Relaxed point defects in Sr3Bi4Sb2O18 (P321)

Each is one defect in a periodic cell, named by the atoms that it adds and removes. Nearby atoms may have rearranged, and its site needn't be the most stable one. Unless it was free, the lattice is the bulk crystal's, which may come from another functional.

One O vacancy (Bi12O53Sb6Sr9), relaxed in r2SCAN+rVV10:
80
Lattice="9.4713 0 -5.3169 -4.7356 8.2024 -5.3169 4.7356 8.2024 5.3169" pbc="T T T"
Bi 4.745 8.38 -8.263
Bi 6.291 5.498 -8.128
Bi 1.528 8.202 -8.015
Bi 6.476 11.063 -7.714
O 6.007 3.749 -6.952
O 4.902 6.64 -7.047
O 7.911 6.101 -6.877
O 1.303 6.43 -6.868
O 3.086 8.916 -6.878
O 0.092 9.305 -6.931
O 4.87 12.053 -6.796
O 6.191 9.361 -6.694
Sr 7.663 2.863 -5.471
Sr 3.188 5.511 -5.43
Sr 7.912 8.144 -5.362
Sr -1.475 8.195 -5.372
Sr 3.094 10.888 -5.355
Sr 7.885 13.744 -5.309
O -3.277 7.109 -4.071
O 7.755 15.739 -3.96
O 6.041 1.779 -3.869
O 4.912 4.381 -3.864
O 6.111 7.143 -3.875
O 1.291 9.891 -3.871
O 4.889 9.927 -3.857
O 7.932 10.233 -3.859
O 9.631 12.554 -3.927
O 1.37 4.553 -3.775
O 7.975 4.7 -3.781
O 0.097 7.094 -3.773
O 9.61 7.065 -3.834
O 3.117 7.482 -3.848
O 6.092 12.739 -3.83
O 3.246 12.955 -3.84
O 10.802 4.414 -3.747
O -1.552 10.295 -3.739
Sb 9.444 10.95 -2.774
Sb 4.723 2.736 -2.738
Bi 1.593 2.778 -2.676
Sb -0.034 5.44 -2.658
Bi 6.308 5.427 -2.682
Sb 9.442 5.459 -2.67
Bi 1.519 8.161 -2.664
Bi 4.719 8.196 -2.683
Bi 10.996 8.202 -2.706
Sb 0.064 10.931 -2.716
Bi 6.315 10.969 -2.715
Bi 1.61 13.645 -2.72
Sb 4.728 13.669 -2.697
O 3.253 3.461 -1.584
O 6.081 3.66 -1.589
O 7.941 6.166 -1.573
O 10.795 6.427 -1.569
O 0.127 9.301 -1.566
O 9.593 9.315 -1.605
O 7.969 11.67 -1.63
O 1.456 11.84 -1.643
O 4.897 12.02 -1.575
O 3.218 14.329 -1.56
O 0.175 14.653 -1.555
O 1.374 1.055 -1.463
O 0.157 3.808 -1.515
O 1.288 6.421 -1.506
O 4.905 6.458 -1.506
O 3.115 8.882 -1.504
O 12.591 8.927 -1.525
O 6.129 9.236 -1.524
O -1.321 11.773 -1.505
Sr 3.12 5.418 -0.016
Sr 7.923 8.227 -0.036
Sr 3.162 10.956 -0.041
O 6.141 7.191 1.444
O 4.932 4.355 1.455
O 9.551 7.124 1.519
O 3.13 7.496 1.458
O 4.933 9.937 1.462
O 1.326 9.954 1.457
O 7.933 10.277 1.474
O 3.251 12.893 1.526
Bi 4.733 8.209 2.634
